Relaxed structures from a DFT study of interstitial H near the interface of amorphous HfO2 on amorphous InGaZnO4

They can include metastable forms and reference structures, such as a clean host or a free molecule. Learned potentials proposed many of the starting structures, and made any amorphous part.

A periodic cell (Ga20HHf40In20O160Zn20, charge +1), relaxed in HSE06:
261
Lattice="11 0 0 0 11 0 0 0 26.3517" pbc="T T T"
O 7.867 1.044 0.046
O 6.043 8.399 0.152
In 1.721 9.311 0.27
O 4.373 5.725 0.428
O 5.196 0.066 0.451
Ga 0.878 4.35 0.734
O 3.434 8.276 0.671
In 9.464 2.224 0.907
O 10.375 5.607 0.872
Zn 5.237 2.018 1.012
O 0.195 7.973 1.137
Zn 6.964 7.489 1.642
O 7.637 9.8 1.557
O 7.187 5.428 1.713
In 4.832 9.572 1.835
In 1.861 1.049 1.925
In 9.686 9.556 1.897
O 0.73 10.302 1.859
O 0.808 2.883 2.018
O 1.846 5.402 1.978
Zn 7.276 0.607 2.112
O 3.648 2.142 2.194
Ga 9.007 5.53 2.236
In 3.645 6.599 2.212
O 6.641 2.439 2.338
O 8.782 7.465 2.321
Ga 0.661 6.788 2.49
O 9.244 3.684 2.639
O 9.252 0.908 2.667
O 5.339 7.76 2.804
O 3.192 10.456 2.812
Zn 2.943 3.767 2.908
Zn 6.198 4.211 2.952
O 1.991 7.851 3.124
O 5.837 10.863 3.409
O 4.49 4.891 3.465
O 10.463 5.939 3.635
Ga 1.631 9.632 3.586
Zn 4.212 0.936 3.721
In 0.106 3.863 3.809
Zn 8.179 2.467 3.874
O 10.286 9.305 3.942
O 1.214 0.612 4.106
In 9.1 7.611 4.539
In 10.186 0.378 4.612
O 1.992 4.025 4.594
O 7.652 6.007 4.552
In 5.778 7.203 4.775
Ga 6.826 10.39 4.86
O 6.769 3.295 5.019
O 3.671 6.846 4.957
O 7.272 8.662 4.984
O 8.167 0.675 5.247
O 10.191 2.653 5.197
O 3.734 1.706 5.409
O 2.064 9.447 5.436
In 3.623 4.852 5.558
Ga 7.249 4.826 5.905
In 2.014 0.619 6.105
Zn 5.428 2.162 6.073
Ga 2.992 8.031 6.138
O 5.967 0.091 6.342
O 5.626 5.622 6.317
O 9.905 7.503 6.476
O 10.954 10.744 6.506
O 4.745 8.477 6.727
Zn 0.372 8.794 6.783
Ga 10.625 3.05 6.952
Ga 7.729 0.973 7.103
O 0.059 4.764 7.434
O 8.318 4.893 7.408
O 1.807 7.433 7.386
Ga 4.865 10.147 7.484
O 0.991 1.922 7.605
O 3.284 4.52 7.575
Ga 9.75 6.09 7.596
O 6.469 2.254 7.704
Zn 5.533 6.968 7.746
O 3.124 10.709 7.713
O 9.187 2.167 7.775
Zn 1.732 5.614 8.096
O 8.443 10.592 8.085
In 10.381 0.382 8.443
O 7.167 7.29 8.707
O 0.579 9.53 8.845
In 7.79 3.46 8.935
O 5.736 10.412 9.051
Zn 2.017 2.261 9.17
Ga 4.188 4.536 9.267
O 4.495 6.436 9.278
O 10.229 6.662 9.342
In 7.542 9.198 9.28
Ga 2.358 9.995 9.265
Zn 5.49 1.393 9.46
O 3.923 2.687 9.555
O 6.094 4.484 10.014
O 3.616 8.903 10.019
O 2.383 5.398 10.119
Ga 10.881 8.322 10.072
O 2.139 0.469 10.285
O 7.165 1.961 10.29
O 10.081 0.907 10.402
O 8.982 3.965 10.626
In 6.312 6.601 10.558
Ga 3.141 7.136 10.556
O 9.259 9.015 10.606
Ga 9.601 5.689 10.796
O 1.345 2.752 10.956
O 1.372 7.895 11.078
O 6.466 8.777 11.099
Ga 4.896 9.843 11.11
O 5.021 0.668 11.307
In 8.317 0.686 11.377
Zn 0.633 0.613 11.56
In 3.37 1.845 11.575
Ga 1.688 4.408 11.637
O 8.154 6.435 11.628
Zn 6.776 3.374 11.7
O 10.978 5.204 11.914
O 4.534 6.734 11.887
O 3.471 3.916 12.163
In 9.85 3.251 12.484
In 8.567 8.452 12.542
O 0.284 9.957 12.576
O 4.221 9.417 12.793
O 7.923 2.181 12.903
Ga 4.452 5.219 12.894
Ga 1.034 8.326 12.959
O 8.092 10.518 13.02
O 10.76 1.572 13.201
O 6.178 4.535 13.171
O 2.634 1.029 13.331
O 10.372 7.486 13.358
O 1.993 6.701 13.454
Zn 5.515 8.261 13.484
O 1.147 3.921 13.604
Zn 7.746 5.815 13.729
O 7.222 7.652 13.851
Zn 10.253 10.728 13.948
O 9.373 4.618 14.006
Hf 0.216 5.733 14.129
Zn 3.251 10.328 14.144
Hf 1.413 2.122 14.464
Hf 7.42 0.985 14.63
O 4.25 5.515 14.723
O 1.84 8.857 14.746
O 5.652 2.265 15.085
Hf 2.986 7.142 15.26
O 4.718 8.207 15.331
Hf 5.669 4.244 15.4
O 8.953 10.896 15.396
O 0.656 0.319 15.521
O 8.434 2.367 15.73
O 7.337 5.214 15.706
O 6.082 10.836 15.724
O 1.648 5.669 15.834
O 2.865 2.609 15.85
O 10.207 6.013 15.926
O 0.096 2.793 15.956
O 3.332 10.739 16.064
Hf 9.184 4.277 16.2
Hf 4.511 1.261 16.517
Hf 9.995 1.153 16.581
Hf 1.317 9.739 16.706
Hf 5.865 9.036 16.757
O 7.534 8.036 16.943
O 2.42 7.856 17.133
O 10.819 8.255 17.143
O 5.386 4.285 17.342
Hf 0.607 6.408 17.443
Hf 1.75 3.341 17.474
O 10.874 4.338 17.678
O 10.475 10.596 17.813
O 5.113 7.404 17.91
O 5.842 1.468 18.04
O 8.311 4.602 17.979
Hf 6.755 6.09 18.143
Hf 9.056 8.751 18.14
O 9.325 1.942 18.325
O 3.465 2.277 18.259
O 2.237 10.243 18.373
O 5.109 9.915 18.506
O 2.1 5.125 18.566
O 7.956 10.387 18.565
O 1.027 1.979 18.671
Hf 3.587 8.477 18.981
Hf 5.209 3.214 19.148
O 8.122 7.186 19.221
Hf 9.813 3.722 19.304
O 10.591 6.151 19.344
O 1.703 7.724 19.649
Hf 6.307 0.263 19.715
Hf 9.674 0.363 19.664
Hf 2.55 0.851 19.672
O 5.844 5.278 19.699
O 10.028 9.027 19.961
O 6.826 2.481 20.17
O 4.542 1.259 20.367
Hf 1.363 5.73 20.364
O 0.534 0.165 20.635
O 8.635 4.733 20.55
O 2.985 9.896 20.605
O 0.396 4.016 20.734
O 4.259 7.582 20.656
O 9.691 2.155 20.785
O 4.165 3.823 20.792
O 8.092 0.124 20.937
Hf 9.232 6.642 20.897
Hf 0.918 9.108 20.919
O 2.262 1.994 21.386
O 5.933 9.922 21.454
Hf 4.665 5.712 21.589
Hf 7.5 3.531 21.744
O 0.128 7.099 21.755
Hf 0.373 2.214 21.884
O 7.975 7.878 21.909
O 2.518 5.923 21.982
Hf 4.107 2.323 22.316
O 6.512 5.218 22.277
Hf 4.14 9.2 22.267
Hf 7.715 9.815 22.437
O 2.067 8.68 22.589
O 10.05 9.473 22.646
H 10.106 8.511 22.695
O 4 0.206 22.845
O 6.136 2.408 22.877
O 8.953 5.649 22.864
O 5.086 7.38 23.085
O 4.142 4.284 23.21
O 8.655 2.933 23.293
O 0.546 0.811 23.489
O 0.377 3.387 23.533
Hf 1.542 6.952 23.45
Hf 7.245 6.72 23.566
O 8.519 0.126 23.984
O 7.205 8.75 24.16
O 3.235 2.107 24.291
Hf 9.678 4.428 24.368
O 6.115 0.285 24.54
O 3.951 9.253 24.506
Hf 10.357 10.488 24.528
Hf 7.266 2.009 24.602
O 0.086 6.047 24.59
O 2.96 6.347 24.695
Hf 4.103 0.228 24.865
O 5.895 5.836 24.892
O 0.575 8.67 24.91
Hf 1.198 2.085 25.012
Hf 4.001 4.36 25.175
O 8.493 6.338 25.256
Hf 4.586 7.422 25.336
O 5.555 3.052 25.72
O 8.241 3.593 25.663
Hf 7.223 10.025 25.834
O 10.741 3.346 25.949
Hf 10.148 7.278 25.886
O 9.265 9.255 25.931
O 10.772 0.833 25.977
O 2.251 3.709 25.994
O 2.356 0.375 26.109
Zn 6.855 4.84 26.266

A periodic cell (Ga20HHf40In20O160Zn20, charge -1), relaxed in HSE06:
261
Lattice="11 0 0 0 11 0 0 0 26.3517" pbc="T T T"
O 7.828 1.006 0.076
O 6.031 8.417 0.141
In 1.697 9.314 0.234
O 4.384 5.724 0.413
O 5.142 0.097 0.481
Ga 0.889 4.319 0.742
O 3.421 8.288 0.654
In 9.475 2.151 0.858
Zn 5.219 2.03 1.003
O 10.451 5.609 0.95
O 0.15 7.996 1.024
Zn 6.952 7.482 1.611
O 7.612 9.761 1.565
O 7.18 5.411 1.677
In 9.68 9.52 1.829
In 4.821 9.56 1.81
In 1.876 1.033 1.928
O 0.725 10.302 1.854
O 0.813 2.86 2.038
O 1.872 5.365 1.988
Zn 7.248 0.582 2.085
O 3.647 2.139 2.226
Ga 8.998 5.5 2.206
In 3.605 6.619 2.157
O 8.764 7.429 2.32
O 6.595 2.421 2.379
Ga 0.586 6.746 2.354
O 9.233 3.668 2.631
O 9.223 0.912 2.659
O 5.319 7.737 2.783
O 3.185 10.423 2.837
Zn 2.928 3.772 2.91
Zn 6.157 4.224 2.861
O 1.913 7.811 3.059
O 5.833 10.836 3.416
O 4.491 4.894 3.476
O 10.458 5.936 3.639
Ga 1.595 9.589 3.551
Zn 4.216 0.913 3.72
Zn 8.138 2.467 3.82
In 0.092 3.869 3.797
O 10.265 9.297 3.908
O 1.202 0.595 4.104
O 7.637 5.974 4.546
In 9.101 7.583 4.502
In 10.172 0.369 4.57
O 1.982 3.995 4.615
In 5.767 7.155 4.73
Ga 6.829 10.353 4.852
O 3.655 6.844 4.958
O 7.257 8.619 4.989
O 6.791 3.236 5.075
O 8.169 0.632 5.25
O 10.201 2.643 5.193
O 3.733 1.663 5.423
O 2.018 9.406 5.42
In 3.611 4.846 5.547
Ga 7.239 4.8 5.899
In 1.994 0.597 6.081
Zn 5.43 2.135 6.066
Ga 2.979 8.021 6.141
O 5.973 0.066 6.341
O 5.616 5.602 6.314
O 9.893 7.493 6.461
O 10.935 10.739 6.493
O 4.722 8.471 6.74
Zn 0.358 8.789 6.742
Ga 10.626 3.04 6.936
Ga 7.729 0.961 7.085
O 0.05 4.752 7.441
O 8.307 4.892 7.409
O 1.795 7.428 7.397
Ga 4.855 10.142 7.477
O 0.985 1.909 7.604
O 3.274 4.512 7.572
Ga 9.743 6.084 7.582
O 6.461 2.222 7.723
Zn 5.537 6.963 7.725
O 3.108 10.694 7.698
O 9.182 2.162 7.767
Zn 1.724 5.607 8.09
O 8.437 10.594 8.099
In 10.38 0.379 8.431
O 7.162 7.29 8.702
O 0.572 9.531 8.84
In 7.79 3.448 8.928
O 5.721 10.402 9.05
Zn 2.025 2.261 9.153
Ga 4.191 4.537 9.253
O 4.494 6.437 9.263
O 10.224 6.662 9.329
In 7.535 9.196 9.279
Ga 2.35 9.991 9.256
Zn 5.499 1.387 9.451
O 3.927 2.687 9.548
O 6.094 4.484 9.995
O 3.607 8.904 10.021
O 2.382 5.398 10.112
Ga 10.878 8.319 10.062
O 2.143 0.469 10.274
O 7.167 1.962 10.303
O 10.083 0.905 10.395
Ga 3.139 7.132 10.546
O 8.989 3.96 10.616
In 6.308 6.598 10.553
O 9.258 9.011 10.603
Ga 9.604 5.685 10.786
O 1.353 2.757 10.94
O 1.368 7.895 11.069
O 6.462 8.774 11.091
Ga 4.896 9.84 11.105
O 5.019 0.668 11.298
In 8.328 0.686 11.384
Zn 0.64 0.627 11.552
In 3.374 1.852 11.564
Ga 1.692 4.41 11.634
O 8.157 6.435 11.615
Zn 6.773 3.368 11.702
O 10.984 5.211 11.901
O 4.527 6.733 11.869
O 3.479 3.922 12.152
In 9.857 3.256 12.484
In 8.58 8.456 12.545
O 0.285 9.963 12.564
O 4.234 9.426 12.796
O 7.938 2.184 12.905
Ga 4.451 5.229 12.894
Ga 1.043 8.336 12.955
O 8.074 10.515 13.017
O 6.171 4.536 13.147
O 10.787 1.585 13.188
O 2.641 1.04 13.318
O 2.001 6.718 13.45
O 10.381 7.495 13.353
Zn 5.532 8.292 13.516
O 1.168 3.935 13.59
Zn 7.745 5.802 13.71
O 7.229 7.645 13.833
O 9.394 4.627 13.99
Zn 10.303 10.747 13.963
Hf 0.226 5.742 14.132
Zn 3.272 10.348 14.152
Hf 1.444 2.143 14.474
Hf 7.436 0.99 14.645
O 4.258 5.542 14.717
O 1.847 8.878 14.736
O 5.67 2.285 15.106
Hf 2.985 7.168 15.267
O 4.718 8.232 15.341
Hf 5.663 4.263 15.427
O 8.987 10.915 15.385
O 0.683 0.342 15.51
O 7.352 5.196 15.648
O 8.452 2.375 15.729
O 6.107 10.851 15.734
O 2.893 2.646 15.847
O 1.651 5.69 15.826
O 0.11 2.817 15.932
O 10.21 6.027 15.915
O 3.359 10.772 16.052
Hf 9.19 4.293 16.202
Hf 10.021 1.183 16.585
Hf 4.539 1.284 16.552
Hf 1.315 9.757 16.719
Hf 5.853 9.054 16.795
O 7.522 8.052 16.937
O 2.409 7.88 17.132
O 10.817 8.273 17.124
O 5.407 4.328 17.362
Hf 1.778 3.376 17.484
Hf 0.605 6.427 17.456
O 10.886 4.35 17.664
O 10.499 10.619 17.798
O 5.109 7.435 17.928
O 8.311 4.638 17.954
O 5.873 1.505 18.059
Hf 9.052 8.769 18.131
Hf 6.753 6.129 18.194
O 9.339 1.969 18.314
O 3.491 2.311 18.265
O 2.268 10.287 18.343
O 5.102 9.955 18.512
O 7.96 10.407 18.542
O 1.048 1.994 18.634
O 2.107 5.17 18.553
Hf 3.543 8.522 19.023
Hf 5.24 3.246 19.193
O 8.146 7.212 19.218
Hf 9.837 3.752 19.314
O 10.595 6.162 19.323
Hf 9.685 0.389 19.661
Hf 2.57 0.862 19.683
O 5.864 5.32 19.737
O 1.668 7.787 19.681
Hf 6.315 0.273 19.752
O 10.006 9.048 19.929
O 6.851 2.56 20.215
O 4.572 1.299 20.375
Hf 1.384 5.789 20.384
O 8.634 4.767 20.514
O 0.571 0.204 20.589
O 3.004 9.943 20.604
O 0.422 4.046 20.719
O 4.257 7.609 20.65
O 9.739 2.173 20.761
O 4.196 3.859 20.825
O 8.092 0.17 20.909
Hf 9.27 6.654 20.923
Hf 0.796 9.159 21.04
O 2.292 2.03 21.373
O 5.985 9.926 21.433
Hf 4.683 5.774 21.657
O 0.158 7.049 21.74
Hf 7.521 3.632 21.8
Hf 0.406 2.222 21.881
O 7.958 7.83 21.875
O 2.533 5.939 22
Hf 4.133 2.357 22.338
O 6.543 5.305 22.338
Hf 4.168 9.237 22.259
Hf 7.88 9.78 22.388
O 10.091 9.687 22.468
O 2.077 8.697 22.584
O 4.033 0.243 22.841
O 8.993 5.535 22.84
O 6.156 2.459 22.902
O 4.962 7.406 23.087
O 4.16 4.312 23.241
O 8.687 2.893 23.282
O 0.62 0.799 23.454
O 0.401 3.363 23.538
Hf 1.526 6.976 23.465
Hf 7.447 6.768 23.645
O 8.473 0.089 24.007
H 9.337 7.787 24.001
O 7.106 8.795 24.109
O 3.244 2.12 24.293
Hf 10.379 10.387 24.346
Hf 9.707 4.373 24.39
O 3.936 9.292 24.509
O 6.083 0.323 24.587
Hf 7.301 1.96 24.578
O 0.127 5.978 24.608
O 2.946 6.354 24.719
Hf 4.095 0.25 24.872
O 5.975 5.943 24.893
O 0.625 8.673 24.853
Hf 1.189 2.037 25.015
Hf 3.972 4.374 25.204
Hf 4.605 7.445 25.267
O 8.519 6.064 25.365
O 8.27 3.47 25.683
Hf 10.083 7.298 25.726
O 5.553 3.109 25.754
Hf 7.239 10.024 25.804
O 10.74 0.8 25.883
O 9.26 9.3 25.944
O 10.761 3.322 25.964
O 2.261 3.668 26.022
O 2.344 0.395 26.126
Zn 6.88 4.799 26.209

A periodic cell (Ga20HHf40In20O160Zn20, net moment 1 μB), relaxed in HSE06:
261
Lattice="11 0 0 0 11 0 0 0 26.3517" pbc="T T T"
O 7.874 1.046 0.032
O 6.048 8.394 0.139
In 1.724 9.305 0.27
O 5.193 0.061 0.438
O 4.371 5.721 0.415
Ga 0.866 4.346 0.729
O 3.441 8.272 0.661
O 10.355 5.592 0.849
In 9.472 2.219 0.92
Zn 5.235 2.016 1.015
O 0.21 7.956 1.127
O 7.629 9.807 1.546
Zn 6.965 7.494 1.645
O 7.186 5.433 1.712
In 4.832 9.575 1.835
O 0.727 10.294 1.844
In 1.849 1.046 1.933
In 9.683 9.562 1.898
O 0.778 2.871 1.999
O 1.842 5.398 1.964
Zn 7.28 0.61 2.122
O 3.639 2.14 2.183
Ga 9.006 5.531 2.235
In 3.652 6.59 2.213
O 6.648 2.44 2.319
O 8.791 7.474 2.297
Ga 0.673 6.789 2.495
O 9.238 3.681 2.638
O 9.261 0.884 2.653
O 5.341 7.765 2.8
O 3.186 10.452 2.804
Zn 2.953 3.767 2.912
Zn 6.213 4.207 2.971
O 2.005 7.851 3.117
O 4.494 4.898 3.44
O 5.831 10.866 3.403
O 10.461 5.942 3.623
Ga 1.624 9.628 3.59
Zn 4.203 0.933 3.722
In 0.105 3.861 3.808
Zn 8.191 2.471 3.897
O 10.306 9.298 3.935
O 1.21 0.606 4.096
O 7.658 6.014 4.536
In 9.106 7.614 4.538
In 10.185 0.371 4.617
O 1.992 4.028 4.583
In 5.776 7.214 4.779
Ga 6.819 10.399 4.86
O 6.762 3.312 5.001
O 3.668 6.834 4.962
O 7.279 8.672 4.97
O 8.161 0.689 5.236
O 10.183 2.65 5.194
O 3.722 1.706 5.404
O 2.064 9.443 5.436
In 3.64 4.832 5.563
Ga 7.257 4.837 5.898
In 2.009 0.622 6.109
Zn 5.411 2.186 6.076
Ga 2.993 8.024 6.14
O 5.963 0.099 6.342
O 5.637 5.633 6.319
O 9.909 7.512 6.478
O 10.955 10.747 6.509
O 4.748 8.481 6.723
Zn 0.376 8.8 6.792
Ga 10.621 3.057 6.952
Ga 7.724 0.984 7.1
O 0.063 4.771 7.429
O 8.321 4.903 7.405
O 1.813 7.444 7.403
Ga 4.864 10.151 7.484
O 0.983 1.927 7.615
O 3.285 4.521 7.589
Ga 9.753 6.097 7.596
O 6.461 2.263 7.703
Zn 5.537 6.973 7.75
O 3.123 10.713 7.718
O 9.181 2.176 7.776
Zn 1.735 5.617 8.091
O 8.442 10.6 8.08
In 10.377 0.395 8.451
O 7.172 7.296 8.715
In 7.784 3.474 8.931
O 0.577 9.54 8.858
O 5.729 10.412 9.059
Zn 2.015 2.267 9.176
Ga 4.187 4.541 9.275
O 4.497 6.447 9.287
O 10.235 6.663 9.347
In 7.547 9.206 9.285
Ga 2.358 10 9.268
Zn 5.486 1.396 9.454
O 3.92 2.687 9.569
O 6.084 4.491 10.032
O 3.614 8.908 10.031
O 2.392 5.398 10.137
Ga 10.884 8.322 10.076
O 2.146 0.47 10.299
O 7.157 1.975 10.288
O 10.065 0.918 10.419
O 8.982 3.967 10.629
In 6.317 6.604 10.56
Ga 3.143 7.14 10.562
O 9.263 9.014 10.62
Ga 9.607 5.689 10.799
O 1.339 2.749 10.971
O 1.373 7.893 11.089
O 6.47 8.779 11.115
Ga 4.9 9.848 11.109
O 5.039 0.672 11.322
In 8.281 0.665 11.363
Zn 0.625 0.618 11.556
In 3.378 1.839 11.579
Ga 1.692 4.406 11.644
O 8.158 6.43 11.641
Zn 6.762 3.368 11.701
O 10.98 5.203 11.925
O 4.539 6.739 11.905
O 3.474 3.909 12.178
In 9.838 3.237 12.47
In 8.561 8.445 12.547
O 0.305 9.969 12.592
O 4.219 9.42 12.794
O 7.911 2.169 12.906
Ga 4.455 5.215 12.896
Ga 1.035 8.329 12.963
O 8.115 10.517 13.04
O 10.761 1.578 13.22
O 6.18 4.528 13.185
O 2.65 1.035 13.347
O 10.375 7.49 13.371
O 1.993 6.704 13.466
Zn 5.506 8.241 13.464
O 1.161 3.927 13.616
Zn 7.751 5.811 13.723
O 7.217 7.646 13.86
Zn 10.229 10.731 13.933
O 9.375 4.608 14.009
Hf 0.216 5.731 14.127
Zn 3.253 10.326 14.145
Hf 1.415 2.125 14.46
Hf 7.425 0.984 14.633
O 4.25 5.511 14.73
O 1.843 8.856 14.758
O 5.656 2.263 15.091
Hf 2.987 7.137 15.264
O 4.718 8.203 15.326
Hf 5.673 4.243 15.398
O 8.955 10.895 15.411
O 0.663 0.322 15.532
O 8.441 2.367 15.731
O 7.338 5.217 15.714
O 6.083 10.836 15.725
O 1.651 5.663 15.843
O 2.87 2.607 15.857
O 10.209 6.013 15.928
O 0.104 2.797 15.963
O 3.339 10.733 16.069
Hf 9.188 4.277 16.197
Hf 4.511 1.261 16.518
Hf 10.004 1.152 16.582
Hf 5.862 9.034 16.748
Hf 1.318 9.739 16.702
O 7.534 8.039 16.94
O 2.422 7.853 17.139
O 10.819 8.255 17.142
O 5.388 4.282 17.343
Hf 0.608 6.409 17.444
Hf 1.752 3.344 17.472
O 10.875 4.34 17.681
O 10.474 10.595 17.817
O 5.114 7.402 17.906
O 5.843 1.467 18.041
O 8.313 4.598 17.978
Hf 6.755 6.086 18.136
Hf 9.056 8.752 18.137
O 9.325 1.939 18.326
O 3.466 2.278 18.262
O 2.239 10.244 18.372
O 5.111 9.912 18.504
O 2.101 5.126 18.569
O 7.955 10.386 18.567
O 1.028 1.98 18.669
Hf 3.586 8.478 18.977
Hf 5.212 3.215 19.149
O 8.122 7.184 19.216
Hf 9.812 3.718 19.302
O 10.591 6.154 19.343
O 1.701 7.726 19.65
Hf 6.307 0.261 19.714
Hf 9.674 0.361 19.664
Hf 2.55 0.852 19.671
O 5.843 5.279 19.694
O 10.026 9.027 19.957
O 6.829 2.483 20.169
O 4.544 1.258 20.366
Hf 1.361 5.732 20.365
O 8.632 4.731 20.542
O 0.535 0.164 20.631
O 2.985 9.896 20.603
O 0.395 4.018 20.73
O 4.257 7.58 20.651
O 9.691 2.154 20.786
O 4.164 3.823 20.789
O 8.09 0.126 20.936
Hf 9.231 6.638 20.894
Hf 0.916 9.11 20.919
O 2.262 1.994 21.383
O 5.934 9.92 21.45
Hf 4.662 5.713 21.588
Hf 7.504 3.531 21.747
O 0.126 7.097 21.753
Hf 0.373 2.215 21.886
O 7.98 7.877 21.905
O 2.516 5.926 21.981
Hf 4.108 2.323 22.316
O 6.51 5.217 22.271
Hf 4.14 9.2 22.266
Hf 7.717 9.814 22.436
O 2.066 8.681 22.585
O 10.058 9.471 22.636
H 10.108 8.51 22.687
O 4 0.206 22.839
O 6.135 2.412 22.871
O 8.948 5.638 22.853
O 5.086 7.377 23.075
O 4.139 4.285 23.206
O 8.656 2.927 23.294
O 0.545 0.809 23.481
O 0.378 3.388 23.527
Hf 1.536 6.956 23.454
Hf 7.244 6.718 23.562
O 8.522 0.116 23.976
O 7.201 8.749 24.152
O 3.235 2.107 24.284
Hf 9.672 4.429 24.373
O 6.117 0.287 24.532
O 3.956 9.252 24.495
Hf 10.357 10.482 24.526
Hf 7.262 2.015 24.607
O 0.081 6.046 24.584
O 2.958 6.348 24.687
Hf 4.102 0.227 24.863
O 5.895 5.835 24.884
O 0.575 8.662 24.903
Hf 1.195 2.078 25.01
Hf 3.993 4.358 25.173
O 8.492 6.341 25.239
Hf 4.588 7.42 25.335
O 5.548 3.047 25.712
O 8.226 3.606 25.652
Hf 7.221 10.028 25.829
O 10.731 3.334 25.936
Hf 10.145 7.275 25.888
O 9.265 9.251 25.925
O 10.773 0.824 25.967
O 2.24 3.709 25.984
O 2.354 0.371 26.092
Zn 6.842 4.844 26.272
